Relaxed structures: PdHgIn4

The Hg and Pd atoms of PdHgIn4 were arranged in different patterns on the sites that they share. All patterns used one cell of 24 atoms with 8 of these sites, and the atoms and the lattice relaxed.

PdHgIn4 (P4/mmm), relaxed in r2SCAN (VASP):
{"group": "P4/mmm", "cell": {"a": 4.615, "c": 6.848}, "sites": [["Hg", "1d", 0.5, 0.5, 0.5], ["In", "4i", 0, 0.5, 0.2283], ["Pd", "1a", 0, 0, 0]]}

PdHgIn4 (Imma), relaxed in PBEsol (VASP):
{"group": "Imma", "cell": {"a": 9.336, "b": 13.044, "c": 9.386}, "sites": [["Hg", "4b", 0, 0, 0.5], ["Hg", "4d", 0.25, 0.25, 0.75], ["In", "8h", 0, 0.117, 0.7618], ["In", "8h", 0, 0.1316, 0.243], ["In", "16j", 0.2395, 0.1246, 0.0156], ["Pd", "4a", 0, 0, 0], ["Pd", "4c", 0.25, 0.25, 0.25]]}

PdHgIn4 (Fd-3m), relaxed in PBEsol (VASP):
{"group": "Fd-3m", "origin": 2, "cell": {"a": 13.178}, "sites": [["Hg", "16c", 0, 0, 0], ["In", "8a", 0.125, 0.125, 0.125], ["In", "8b", 0.125, 0.125, 0.625], ["In", "48f", 0.11, 0.375, 0.875], ["Pd", "16d", 0, 0, 0.5]]}

PdHgIn4 (R-3m), relaxed in r2SCAN (VASP):
{"group": "R-3m", "cell": {"a": 4.668, "c": 23.213}, "sites": [["Hg", "3a", 0, 0, 0], ["In", "6c", 0, 0, 0.1326], ["In", "6c", 0, 0, 0.3832], ["Pd", "3b", 0, 0, 0.5]]}

PdHgIn4 (R-3m), relaxed in PBEsol (VASP):
{"group": "R-3m", "cell": {"a": 4.636, "c": 23.061}, "sites": [["Hg", "3a", 0, 0, 0], ["In", "6c", 0, 0, 0.1324], ["In", "6c", 0, 0, 0.3831], ["Pd", "3b", 0, 0, 0.5]]}
